Relaxed surfaces of RbPtAs (Cmcm)

Miller indices refer to the conventional cell with roughly a = 3.8 Å, b = 14.6 Å, c = 5.9 Å. A slab's termination, or an adsorbate's site, needn't be the most stable one. Unless it was free, the lattice is the bulk crystal's, which may come from another functional.

A (010) slab (4 As, 4 Pt and 4 Rb atoms), relaxed in RPBE:
12
Lattice="3.7981 0 0 0 5.9145 0 0 0 28.2421" pbc="T T F"
Rb 0 1.479 7.942
As 0 4.436 9.594
Pt 1.899 0.001 10.617
Pt 1.899 2.956 10.617
As 0 1.479 11.632
Rb 0 4.436 13.273
Rb 1.899 1.479 14.97
As 1.899 4.436 16.61
Pt 0 2.959 17.625
Pt 0 5.913 17.625
As 1.899 1.479 18.648
Rb 1.899 4.436 20.3

A (010) slab with H added as an adsorbate (8 As, 1 H, 8 Pt and 8 Rb atoms), relaxed in RPBE with the first 12 atoms held:
25
Lattice="3.7981 5.9145 0 -3.7981 5.9145 0 0 0 28.2421" pbc="T T F"
Rb 0 1.479 6.692
Rb 0 7.393 6.692
As 0 4.436 8.344
As 0 10.35 8.344
Pt -1.899 5.916 9.367
Pt 1.899 5.916 9.367
Pt -1.899 8.87 9.367
Pt 1.899 8.87 9.367
As 0 1.479 10.382
As 0 7.393 10.382
Rb 0 4.436 12.023
Rb 0 10.35 12.023
Rb -1.777 7.393 13.674
Rb 1.777 7.393 13.674
H 0 1.479 15.333
As -1.899 4.436 15.384
As 1.899 4.436 15.384
Pt 0 0.049 16.267
Pt 0 2.908 16.267
Pt 0 5.715 16.532
Pt 0 9.071 16.532
As -1.633 7.393 17.486
As 1.633 7.393 17.486
Rb -1.899 4.436 19.153
Rb 1.899 4.436 19.153

A (010) slab with H added as an adsorbate (8 As, 1 H, 8 Pt and 8 Rb atoms), relaxed in RPBE with the first 12 atoms held:
25
Lattice="3.7981 5.9145 0 -3.7981 5.9145 0 0 0 28.2421" pbc="T T F"
Rb 0 1.479 6.692
Rb 0 7.393 6.692
As 0 4.436 8.344
As 0 10.35 8.344
Pt -1.899 5.916 9.367
Pt 1.899 5.916 9.367
Pt -1.899 8.87 9.367
Pt 1.899 8.87 9.367
As 0 1.479 10.382
As 0 7.393 10.382
Rb 0 4.436 12.023
Rb 0 10.35 12.023
Rb -1.913 7.392 13.678
Rb 1.937 7.392 13.672
As -1.915 4.421 15.34
As 1.877 4.448 15.34
Pt 0.035 6.01 16.28
Pt 0.041 8.775 16.282
Pt -0.042 3.129 16.458
Pt -0.043 11.648 16.459
As -2.062 7.388 17.228
As 2.058 7.39 17.398
H -1.988 7.388 18.851
Rb -1.925 4.431 19.043
Rb 1.873 4.432 19.041

A (010) slab with O added as an adsorbate (8 As, 1 O, 8 Pt and 8 Rb atoms), relaxed in RPBE with the first 12 atoms held:
25
Lattice="3.7981 5.9145 0 -3.7981 5.9145 0 0 0 28.2421" pbc="T T F"
Rb 0 1.479 6.692
Rb 0 7.393 6.692
As 0 4.436 8.344
As 0 10.35 8.344
Pt -1.899 5.916 9.367
Pt 1.899 5.916 9.367
Pt -1.899 8.87 9.367
Pt 1.899 8.87 9.367
As 0 1.479 10.382
As 0 7.393 10.382
Rb 0 4.436 12.023
Rb 0 10.35 12.023
Rb -1.91 7.39 13.667
Rb 1.887 7.391 13.704
As -2.03 4.45 15.375
As 1.976 4.418 15.371
Pt -0.038 0.119 16.315
Pt -0.011 8.755 16.315
Pt -0.053 3.007 16.398
Pt 0.006 5.858 16.397
As -1.918 7.387 17.272
As 1.868 7.394 17.445
O -1.921 7.393 19.037
Rb 1.913 4.283 19.097
Rb -1.93 4.598 19.113

A (010) slab (8 As, 8 Pt and 8 Rb atoms), relaxed in RPBE with the first 12 atoms held:
24
Lattice="3.7981 5.9145 0 -3.7981 5.9145 0 0 0 28.2421" pbc="T T F"
Rb 0 1.479 6.692
Rb 0 7.393 6.692
As 0 4.436 8.344
As 0 10.35 8.344
Pt -1.899 5.916 9.367
Pt 1.899 5.916 9.367
Pt -1.899 8.87 9.367
Pt 1.899 8.87 9.367
As 0 1.479 10.382
As 0 7.393 10.382
Rb 0 4.436 12.023
Rb 0 10.35 12.023
Rb -1.901 7.393 13.722
Rb 1.897 7.393 13.723
As -1.904 4.436 15.367
As 1.896 4.436 15.367
Pt -0.004 2.958 16.379
Pt -0.004 5.912 16.379
Pt 3.794 5.915 16.378
Pt -0.004 8.871 16.378
As -1.903 7.393 17.399
As 1.895 7.393 17.399
Rb -1.903 4.436 19.048
Rb 1.896 4.435 19.048
